Relaxed point defects in Pd (Fm-3m)

Each is one defect in a periodic cell, named by the atoms that it adds and removes. Nearby atoms may have rearranged, and its site needn't be the most stable one. Unless it was free, the lattice is the bulk crystal's, which may come from another functional.

One Pd vacancy (Pd47, net moment 18.1 μB), relaxed in r2SCAN:
47
Lattice="-3.9125 7.8249 3.9125 7.8249 -3.9125 3.9125 1.9562 7.8249 -5.8687" pbc="T T T"
Pd 1.958 5.904 -3.948
Pd 5.87 3.917 -1.963
Pd 0.008 5.877 -1.966
Pd 3.904 5.878 -1.967
Pd 1.96 7.831 -1.958
Pd 0.008 9.775 -1.964
Pd 1.955 11.736 -1.954
Pd -0.035 13.726 -1.955
Pd 1.946 3.903 -1.95
Pd 1.919 1.922 0
Pd 5.879 1.964 -0.008
Pd -0.006 3.912 0.003
Pd 3.912 3.912 -0.002
Pd 7.861 3.914 -0.037
Pd 1.956 5.87 0
Pd 5.878 5.861 -0.011
Pd -0.001 7.826 0.002
Pd 3.923 7.833 0.007
Pd 1.964 9.791 0.009
Pd -0.013 11.742 -0.004
Pd 1.921 0.001 1.921
Pd 0 1.923 1.922
Pd 3.905 1.946 1.947
Pd 1.946 3.904 1.949
Pd 3.912 -1.956 1.956
Pd 5.881 -0.004 1.96
Pd -1.956 3.912 1.956
Pd 5.869 3.911 1.955
Pd -0.01 5.876 1.968
Pd 3.913 5.868 1.956
Pd -1.993 7.823 1.994
Pd 1.957 7.826 1.959
Pd 5.875 7.825 1.954
Pd -0.011 9.774 1.964
Pd 3.949 9.816 1.956
Pd 5.904 -1.988 3.911
Pd 3.914 0.001 3.911
Pd 1.956 1.956 3.912
Pd 5.86 1.963 3.92
Pd 3.908 3.907 3.914
Pd 1.965 5.86 3.924
Pd 5.86 5.86 3.922
Pd -0.001 7.821 3.919
Pd 3.922 7.834 3.906
Pd 3.912 1.99 5.903
Pd 1.991 3.912 5.903
Pd 3.911 5.833 5.904
